Relaxed surfaces of RbKCuP (Pbcm)

Miller indices refer to the conventional cell with roughly a = 10.0 Å, b = 7.4 Å, c = 5.8 Å. A slab's termination, or an adsorbate's site, needn't be the most stable one. Unless it was free, the lattice is the bulk crystal's, which may come from another functional.

A (100) slab (8 Cu, 8 K, 8 P and 8 Rb atoms), relaxed in r2SCAN+rVV10:
32
Lattice="5.7876 0 0 0 7.4113 0 0 0 34.2871" pbc="T T F"
Rb 4.341 4.085 7.886
Rb 1.447 7.032 7.886
P 4.341 0.163 9.691
P 1.447 3.543 9.691
Cu 0 1.853 9.799
Cu 2.894 1.853 9.799
K 4.341 4.544 11.317
K 1.447 6.573 11.317
K 4.341 0.8 12.922
K 1.447 2.906 12.922
Cu 0 5.559 14.531
Cu 2.894 5.559 14.531
P 4.341 3.871 14.556
P 1.447 7.246 14.556
Rb 4.341 0.762 16.292
Rb 1.447 2.943 16.292
Rb 4.341 4.468 17.995
Rb 1.447 6.649 17.995
P 4.341 0.166 19.731
P 1.447 3.54 19.731
Cu 0 1.853 19.757
Cu 2.894 1.853 19.757
K 4.341 4.506 21.365
K 1.447 6.611 21.365
K 4.341 0.839 22.97
K 1.447 2.867 22.97
Cu 0 5.559 24.488
Cu 2.894 5.559 24.488
P 4.341 3.868 24.596
P 1.447 7.249 24.596
Rb 4.341 0.379 26.401
Rb 1.447 3.326 26.401

A (100) slab (12 Cu, 12 K, 12 P and 12 Rb atoms), relaxed in r2SCAN+rVV10 with the first 20 atoms held:
48
Lattice="5.7876 0 0 0 7.4113 0 0 0 44.3316" pbc="T T F"
Rb 4.341 0.763 16.293
Rb 1.447 2.942 16.293
Rb 4.341 4.469 17.995
Rb 1.447 6.648 17.995
P 4.341 0.164 19.731
P 1.447 3.542 19.731
Cu 0 1.853 19.761
Cu 2.894 1.853 19.761
K 4.341 4.503 21.368
K 1.447 6.614 21.368
K 4.341 0.797 22.963
K 1.447 2.909 22.963
P 4.341 3.869 24.6
Cu 0 5.559 24.571
Cu 2.894 5.559 24.571
P 1.447 7.248 24.6
Rb 4.341 0.763 26.337
Rb 1.447 2.942 26.337
Rb 4.341 4.469 28.039
Rb 1.447 6.648 28.039
Rb 4.341 4.085 7.886
Rb 1.447 7.032 7.886
P 4.341 0.163 9.691
P 1.447 3.543 9.691
Cu 0 1.853 9.799
Cu 2.894 1.853 9.799
K 4.341 4.544 11.317
K 1.447 6.573 11.317
K 4.341 0.8 12.922
K 1.447 2.906 12.922
Cu 0 5.559 14.531
Cu 2.894 5.559 14.531
P 4.341 3.871 14.556
P 1.447 7.246 14.556
P 4.341 0.166 29.776
Cu 0 1.853 29.801
Cu 2.894 1.853 29.801
P 1.447 3.54 29.776
K 4.341 4.506 31.41
K 1.447 6.611 31.41
K 4.341 0.839 33.015
K 1.447 2.867 33.015
Cu 0 5.559 34.533
Cu 2.894 5.559 34.533
P 4.341 3.868 34.641
P 1.447 7.249 34.641
Rb 4.341 0.379 36.446
Rb 1.447 3.326 36.446
